Relaxed surfaces of MgPdRh2Bi2 (Cmmm)

Miller indices refer to the conventional cell with roughly a = 5.6 Å, b = 9.8 Å, c = 4.5 Å. A slab's termination, or an adsorbate's site, needn't be the most stable one. Unless it was free, the lattice is the bulk crystal's, which may come from another functional.

A (111) slab (20 Bi, 10 Mg, 10 Pd and 20 Rh atoms), relaxed in r2SCAN with the first 32 atoms held:
60
Lattice="5.6567 0 0 0.2192 13.3805 0 0 0 31.1025" pbc="T T F"
Bi 0.209 3.37 11.643
Bi 3.147 10.06 11.643
Rh 0.11 0.666 12.223
Mg 2.938 0.666 12.223
Mg 0.219 7.356 12.223
Rh 3.048 7.356 12.223
Bi 2.948 4.652 12.803
Bi 0.229 11.342 12.803
Rh 1.579 2.505 13.887
Pd 4.407 2.505 13.887
Pd 1.688 9.195 13.887
Rh 4.517 9.195 13.887
Bi 0.209 0.358 14.971
Bi 3.147 7.048 14.971
Mg 0.219 4.344 15.551
Rh 3.048 4.344 15.551
Rh 0.329 11.034 15.551
Mg 3.157 11.034 15.551
Bi 2.948 1.64 16.131
Bi 0.229 8.33 16.131
Pd 1.688 6.183 17.216
Rh 4.517 6.183 17.216
Rh 1.798 12.873 17.216
Pd 4.626 12.873 17.216
Bi 3.147 4.036 18.3
Bi 0.429 10.726 18.3
Mg 0.219 1.332 18.88
Rh 3.048 1.332 18.88
Rh 0.329 8.022 18.88
Mg 3.157 8.022 18.88
Bi 0.229 5.318 19.46
Bi 3.167 12.008 19.46
Bi 3.783 8.008 7.96
Bi 2.833 12.643 8.087
Bi 0.758 6.144 8.167
Bi 4.983 1.188 9.057
Rh 0.25 3.692 9.096
Rh 3.229 10.283 9.084
Mg 3.111 3.871 9.276
Mg 0.319 10.2 9.305
Pd 2.032 1.439 9.771
Rh 1.933 7.951 9.8
Pd 4.369 6.15 10.1
Rh 4.482 12.459 10.466
Pd 1.643 12.223 10.603
Rh 1.569 5.545 10.753
Rh 4.526 3.143 20.349
Pd 4.671 9.845 20.5
Rh 1.833 9.609 20.636
Pd 1.727 2.538 21.003
Rh 4.162 0.737 21.302
Pd 4.063 7.249 21.331
Mg 2.984 4.817 21.827
Mg 0.338 11.868 21.798
Rh 0.188 4.996 22.006
Bi 1.112 7.499 22.046
Rh 3.085 11.785 22.018
Bi 5.337 2.544 22.936
Bi 3.481 9.425 23.016
Bi 2.312 0.68 23.143

A (111) slab (10 Bi, 5 Mg, 5 Pd and 10 Rh atoms), relaxed in r2SCAN with the first 13 atoms held:
30
Lattice="5.6567 0 0 -2.7188 6.6902 0 0 0 30.0182" pbc="T T F"
Bi 2.948 4.652 11.718
Rh 1.579 2.505 12.803
Pd 4.407 2.505 12.803
Bi 0.209 0.358 13.887
Mg 0.219 4.344 14.467
Rh 3.048 4.344 14.467
Bi 2.948 1.64 15.047
Rh -1.14 6.183 16.131
Pd 1.688 6.183 16.131
Bi 3.147 4.036 17.216
Mg 0.219 1.332 17.795
Rh 3.048 1.332 17.795
Bi 0.229 5.318 18.375
Bi 0.158 5.861 7.093
Rh 0.098 3.411 8.045
Mg 2.953 3.724 8.011
Bi -0.038 0.798 8.195
Rh 1.553 5.53 9.498
Pd -1.241 5.562 9.488
Bi 0.208 3.323 10.599
Rh 0.093 0.64 11.144
Mg 2.929 0.695 11.083
Rh -1.091 3.183 19.446
Pd 1.678 3.117 19.532
Bi 3.24 1.111 20.474
Mg 3.206 4.975 21.093
Rh 0.396 5.062 21.06
Bi 0.224 2.572 21.963
Pd 1.654 0.209 22.409
Rh 4.596 0.191 22.427

A (110) slab (12 Bi, 6 Mg, 6 Pd and 12 Rh atoms), relaxed in r2SCAN with the first 14 atoms held:
36
Lattice="7.2216 0 0 1.6404 7.0328 0 0 0 29.3416" pbc="T T F"
Bi 5.99 1.888 12.191
Bi 3.2 5.405 12.191
Rh 1.237 0.981 13.055
Pd 3.452 2.739 13.055
Rh 5.668 4.498 13.055
Pd 7.883 6.256 13.055
Bi 3.704 0.074 13.919
Bi 0.914 3.591 13.919
Mg 0.172 0.136 15.535
Rh 2.387 1.894 15.535
Mg 4.603 3.653 15.535
Rh 6.818 5.411 15.535
Bi 3.861 0.198 17.151
Bi 1.07 3.715 17.151
Bi 6.657 5.284 7.987
Bi 0.417 0.332 8.122
Bi 3.655 2.902 8.159
Rh 4.997 0.788 9.285
Rh 1.9 4.688 9.291
Pd 7.02 2.819 9.447
Pd 4.339 6.193 9.443
Mg 2.288 1.81 10.616
Rh 4.497 3.569 10.593
Rh 0.127 0.101 10.692
Mg 6.767 5.374 10.829
Pd 1.383 0.869 17.973
Rh 3.465 2.87 18.014
Pd 5.59 4.663 17.971
Rh 8.013 6.242 18.013
Bi 6.04 1.926 18.718
Bi 3.13 5.35 19.45
Mg 2.377 1.985 20.325
Mg 6.905 5.381 20.322
Rh 0.108 0.4 20.436
Rh 4.845 3.531 20.433
Bi 6.36 2.184 22.098

A (201) slab (20 Bi, 10 Mg, 10 Pd and 20 Rh atoms), relaxed in r2SCAN:
60
Lattice="9.7343 0 0 0 10.6699 0 0 0 26.5881" pbc="T T F"
Mg 4.867 9.305 7.809
Bi 2.157 0.742 8.018
Bi 7.578 0.742 8.018
Bi 2.944 6.035 8.274
Bi 6.79 6.035 8.274
Rh 2.389 8.685 8.618
Rh 7.345 8.685 8.618
Rh 2.709 3.315 8.685
Rh 7.025 3.315 8.685
Pd 0 10.297 9.237
Pd 4.867 7.424 9.645
Mg 0 7.666 9.74
Mg 4.867 2.315 9.765
Pd 0 2.365 9.752
Rh 2.393 1.368 10.767
Rh 7.341 1.368 10.767
Bi 1.667 4.259 10.835
Bi 8.067 4.259 10.835
Rh 2.411 6.85 10.904
Rh 7.323 6.85 10.904
Bi 3.196 9.493 10.916
Bi 6.538 9.493 10.916
Mg 0 0.481 11.891
Mg 4.867 5.93 12.011
Pd 4.867 0.766 12.131
Pd 0 6.171 12.218
Bi 3.043 2.542 13.185
Bi 6.692 2.542 13.185
Rh 2.434 5.218 13.294
Rh 7.301 5.218 13.294
Rh 2.434 10.553 13.294
Rh 7.301 10.553 13.294
Bi 1.824 7.894 13.403
Bi 7.91 7.894 13.403
Pd 4.867 4.265 14.37
Pd 0 9.671 14.457
Mg 0 4.506 14.577
Mg 4.867 9.955 14.697
Bi 1.671 0.944 15.672
Bi 8.063 0.944 15.672
Rh 2.456 3.587 15.684
Rh 7.279 3.587 15.684
Bi 3.2 6.178 15.754
Bi 6.535 6.178 15.754
Rh 2.474 9.069 15.821
Rh 7.26 9.069 15.821
Mg 4.867 2.771 16.848
Mg 0 8.122 16.823
Pd 4.867 8.072 16.836
Pd 0 3.013 16.943
Pd 4.867 0.139 17.351
Rh 2.158 7.122 17.903
Rh 7.576 7.122 17.903
Rh 2.478 1.752 17.97
Rh 7.256 1.752 17.97
Bi 1.923 4.402 18.314
Bi 7.811 4.402 18.314
Bi 2.71 9.695 18.57
Bi 7.024 9.695 18.57
Mg 0 1.132 18.779
